Relaxed crystal structures

MgAu7Al2 (I4/mmm), relaxed in r2SCAN:
{"group": "I4/mmm", "cell": {"a": 4.288, "c": 19.487}, "sites": [["Mg", "2a", 0, 0, 0], ["Au", "2b", 0, 0, 0.5], ["Au", "4d", 0, 0.5, 0.25], ["Au", "8g", 0, 0.5, 0.0992], ["Al", "4e", 0, 0, 0.3266]]}

Au7CdAl2 (I4/mmm), relaxed in r2SCAN:
{"group": "I4/mmm", "cell": {"a": 4.308, "c": 19.619}, "sites": [["Au", "2a", 0, 0, 0], ["Au", "4d", 0, 0.5, 0.25], ["Au", "8g", 0, 0.5, 0.1018], ["Cd", "2b", 0, 0, 0.5], ["Al", "4e", 0, 0, 0.1742]]}

LiAu7Al2 (I4/mmm), relaxed in r2SCAN:
{"group": "I4/mmm", "cell": {"a": 4.231, "c": 19.705}, "sites": [["Li", "2a", 0, 0, 0], ["Au", "2b", 0, 0, 0.5], ["Au", "4d", 0, 0.5, 0.25], ["Au", "8g", 0, 0.5, 0.0973], ["Al", "4e", 0, 0, 0.3278]]}

AgAu7Al2 (I4/mmm), relaxed in r2SCAN:
{"group": "I4/mmm", "cell": {"a": 4.25, "c": 19.947}, "sites": [["Ag", "2a", 0, 0, 0], ["Au", "2b", 0, 0, 0.5], ["Au", "4d", 0, 0.5, 0.25], ["Au", "8g", 0, 0.5, 0.1003], ["Al", "4e", 0, 0, 0.3262]]}

Au7ZnAl2 (I4/mmm), relaxed in r2SCAN:
{"group": "I4/mmm", "cell": {"a": 4.267, "c": 19.43}, "sites": [["Au", "2a", 0, 0, 0], ["Au", "4d", 0, 0.5, 0.25], ["Au", "8g", 0, 0.5, 0.0971], ["Zn", "2b", 0, 0, 0.5], ["Al", "4e", 0, 0, 0.1725]]}
